Relaxed structures: Pm-3m Sr3BiN(110) on Pn-3m Cu2O(110)

2 cells of Sr3BiN(110) on 3 of Cu2O(110), with [1-10] along [1-11]; the film is strained by −0.3% and −0.3% in the plane and +0.2% along its normal. The learned potential PET-MAD placed the film on the substrate, for up to three pairs of terminations. DFT then relaxed up to 6 Å on each side of the interface, with the rest of the substrate held and the rest of the film rigid, and the same atoms of each slab alone.

The interface (12 Bi, 96 Cu, 12 N, 48 O and 36 Sr atoms), relaxed in r2SCAN+rVV10:
204
Lattice="4.2398 5.996 0 -8.4796 5.996 0 0 0 60.48" pbc="T T F"
Cu -2.422 3.002 7.82
Cu 1.818 3.002 7.82
Cu -2.422 8.998 7.82
O -4.191 3.002 8.473
O 0.049 3.002 8.473
O -6.235 6.001 8.503
O -1.995 6.001 8.503
O 2.245 6.001 8.503
O -4.191 8.998 8.473
Cu -0.877 1.411 8.631
Cu -5.115 4.595 8.635
Cu -0.875 4.595 8.635
Cu -5.117 7.407 8.631
Cu -0.877 7.407 8.631
Cu -5.115 10.591 8.635
Cu -7.337 6.001 9.949
Cu -3.097 6.001 9.949
Cu 1.143 6.001 9.949
Cu -3.316 2.997 10.136
Cu 0.923 2.997 10.136
Cu -3.316 8.993 10.136
O -8.429 6.001 11.449
O -4.189 6.001 11.449
O 0.05 6.001 11.449
Cu -1 1.518 11.492
O -2.087 3.004 11.516
Cu -5.236 4.486 11.487
Cu -0.996 4.486 11.487
Cu -5.24 7.514 11.492
Cu -1 7.514 11.492
O -6.327 9 11.516
O -2.087 9 11.516
Cu -5.236 10.482 11.487
Cu -3.18 2.998 12.971
Cu 1.06 2.998 12.971
Cu -7.42 5.996 12.971
Cu -3.18 5.996 12.971
Cu 1.06 5.996 12.971
Cu -3.18 8.994 12.971
Cu -1.06 1.499 14.47
O -4.24 2.998 14.47
O 0 2.998 14.47
Cu -5.3 4.497 14.47
Cu -1.06 4.497 14.47
Cu 3.18 4.497 14.47
O -6.36 5.996 14.47
O -2.12 5.996 14.47
O 2.12 5.996 14.47
Cu -5.3 7.495 14.47
Cu -1.06 7.495 14.47
O -4.24 8.994 14.47
Cu -3.18 2.998 15.969
Cu 1.06 2.998 15.969
Cu -7.42 5.996 15.969
Cu -3.18 5.996 15.969
Cu 1.06 5.996 15.969
Cu -3.18 8.994 15.969
O 0 0 17.468
Cu -1.06 1.499 17.468
O -2.12 2.998 17.468
O 2.12 2.998 17.468
Cu -5.3 4.497 17.468
Cu -1.06 4.497 17.468
Cu 3.18 4.497 17.468
O -4.24 5.996 17.468
O 0 5.996 17.468
Cu -5.3 7.495 17.468
Cu -1.06 7.495 17.468
O -2.12 8.994 17.468
Cu -3.18 2.998 18.967
Cu 1.06 2.998 18.967
Cu -7.42 5.996 18.967
Cu -3.18 5.996 18.967
Cu 1.06 5.996 18.967
Cu -3.18 8.994 18.967
Cu -1.06 1.499 20.466
O -4.24 2.998 20.466
O 0 2.998 20.466
Cu -5.3 4.497 20.466
Cu -1.06 4.497 20.466
Cu 3.18 4.497 20.466
O -6.36 5.996 20.466
O -2.12 5.996 20.466
O 2.12 5.996 20.466
Cu -5.3 7.495 20.466
Cu -1.06 7.495 20.466
O -4.24 8.994 20.466
Cu -3.18 2.998 21.965
Cu 1.06 2.998 21.965
Cu -7.42 5.996 21.965
Cu -3.18 5.996 21.965
Cu 1.06 5.996 21.965
Cu -3.18 8.994 21.965
O 0 0 23.464
Cu -1.06 1.499 23.464
O -2.12 2.998 23.464
O 2.12 2.998 23.464
Cu -5.3 4.497 23.464
Cu -1.06 4.497 23.464
Cu 3.18 4.497 23.464
O -4.24 5.996 23.464
O 0 5.996 23.464
Cu -5.3 7.495 23.464
Cu -1.06 7.495 23.464
O -2.12 8.994 23.464
Cu -3.18 2.998 24.963
Cu 1.06 2.998 24.963
Cu -7.42 5.996 24.963
Cu -3.18 5.996 24.963
Cu 1.06 5.996 24.963
Cu -3.18 8.994 24.963
Cu -1.116 1.431 26.431
O -0.037 2.925 26.418
Cu -1.04 4.459 26.374
Cu -5.351 4.557 26.406
O -2.069 5.972 26.413
Cu -5.253 7.54 26.418
Cu -1.091 7.509 26.429
O -0.095 9.032 26.386
Cu 3.182 4.517 26.468
O 2.018 5.957 26.539
O -6.376 6.072 26.461
O -4.176 9.04 26.492
Cu -3.186 3.027 27.807
Cu 1.159 2.963 27.814
Cu -3.175 5.925 27.868
Cu -7.369 6.004 28.02
Cu -3.151 9.024 28.046
Cu 1.093 6.132 28.154
O -1.847 3.133 29.034
Cu -0.902 1.547 29.146
Cu -0.841 4.705 29.134
Cu -5.1 10.493 29.107
Cu -5.217 7.389 29.168
O -6.145 8.976 29.202
Cu -5.389 4.458 29.372
O -4.199 5.865 29.357
Cu -0.958 7.681 29.369
O -8.377 6.055 29.599
O -2.242 8.991 29.646
O 0.101 6.19 29.727
Cu -6.814 6.196 30.807
Cu -1.846 3.107 30.9
Sr 1.343 3.303 31.326
Cu 3.405 5.688 31.313
Sr -2.81 6.071 31.328
Sr -3.111 9.414 32.057
Sr 0.582 6.797 32.263
N 2.555 5.004 32.743
N -1.613 7.751 32.856
Bi -5.674 6.614 33.042
Bi -1.49 3.58 33.288
Sr -0.387 0.523 34.528
Sr -4.707 3.49 34.629
Sr 1.758 3.636 34.784
Sr -2.513 6.593 34.829
N 0.605 2.006 36.495
N -3.682 4.964 36.534
Sr -1.55 3.446 36.625
Sr -5.795 6.466 36.58
Bi 0.607 6.495 36.582
Bi -3.646 9.509 36.562
Sr -0.481 0.48 38.381
Sr -4.72 3.478 38.381
Sr 1.639 3.478 38.381
Sr -2.601 6.476 38.381
Bi -1.54 3.478 40.228
N 2.699 4.977 40.228
Bi -5.78 6.476 40.228
Sr 0.579 6.476 40.228
N -1.541 7.974 40.228
Sr -3.66 9.473 40.228
Sr -0.481 0.48 42.074
Sr -4.72 3.478 42.074
Sr 1.639 3.478 42.074
Sr -2.601 6.476 42.074
N 0.579 1.979 43.92
Sr -1.54 3.478 43.92
N -3.66 4.977 43.92
Sr -5.78 6.476 43.92
Bi 0.579 6.476 43.92
Bi -3.66 9.473 43.92
Sr -0.481 0.48 45.766
Sr -4.72 3.478 45.766
Sr 1.639 3.478 45.766
Sr -2.601 6.476 45.766
Bi -1.54 3.478 47.612
N 2.699 4.977 47.612
Bi -5.78 6.476 47.612
Sr 0.579 6.476 47.612
N -1.541 7.974 47.612
Sr -3.66 9.473 47.612
Sr -0.41 0.583 49.296
Sr -4.649 3.581 49.296
Sr 1.709 3.574 49.631
Sr -2.531 6.572 49.631
Bi 0.639 6.561 51.17
Bi -3.601 9.559 51.17
N 0.454 1.803 51.314
N -3.786 4.801 51.314
Sr -1.411 3.66 51.396
Sr -5.651 6.658 51.396
Sr 3.611 6.266 52.708
Sr -0.629 9.264 52.708

The strained slab of Pm-3m Sr3BiN(110) alone (12 Bi, 12 N and 36 Sr atoms), relaxed in r2SCAN+rVV10:
60
Lattice="4.2398 5.996 0 -8.4796 5.996 0 0 0 34.56" pbc="T T F"
Sr 1.48 3.265 6.648
Sr -2.76 6.263 6.648
Sr 0.701 6.66 8.017
Sr -3.539 9.658 8.017
N 2.571 4.809 8.058
N -1.669 7.806 8.058
Bi -1.458 3.607 8.175
Bi -5.697 6.606 8.175
Sr -0.396 0.612 9.724
Sr -4.635 3.61 9.724
Sr 1.722 3.607 10.07
Sr -2.518 6.605 10.07
N 0.576 1.985 11.732
N -3.664 4.983 11.732
Bi 0.62 6.545 11.735
Bi -3.62 9.543 11.735
Sr -1.552 3.474 11.751
Sr -5.792 6.472 11.751
Sr -0.48 0.491 13.576
Sr -4.72 3.489 13.576
Sr 1.64 3.489 13.576
Sr -2.6 6.487 13.576
Bi -1.54 3.489 15.422
N 2.7 4.988 15.422
Bi -5.78 6.487 15.422
Sr 0.58 6.487 15.422
N -1.54 7.986 15.422
Sr -3.66 9.485 15.422
Sr -0.48 0.491 17.268
Sr -4.72 3.489 17.268
Sr 1.64 3.489 17.268
Sr -2.6 6.487 17.268
N 0.58 1.99 19.114
Sr -1.54 3.489 19.114
N -3.66 4.988 19.114
Sr -5.78 6.487 19.114
Bi 0.58 6.487 19.114
Bi -3.66 9.485 19.114
Sr -0.48 0.491 20.96
Sr -4.72 3.489 20.96
Sr 1.64 3.489 20.96
Sr -2.6 6.487 20.96
Bi -1.54 3.489 22.807
N 2.7 4.988 22.807
Bi -5.78 6.487 22.807
Sr 0.58 6.487 22.807
N -1.54 7.986 22.807
Sr -3.66 9.485 22.807
Sr -0.409 0.594 24.491
Sr -4.649 3.592 24.491
Sr 1.709 3.585 24.825
Sr -2.531 6.583 24.825
Bi 0.639 6.572 26.364
Bi -3.601 9.57 26.364
N 0.454 1.814 26.509
N -3.785 4.812 26.509
Sr -1.411 3.671 26.591
Sr -5.651 6.669 26.591
Sr 3.611 6.278 27.902
Sr -0.628 9.276 27.902
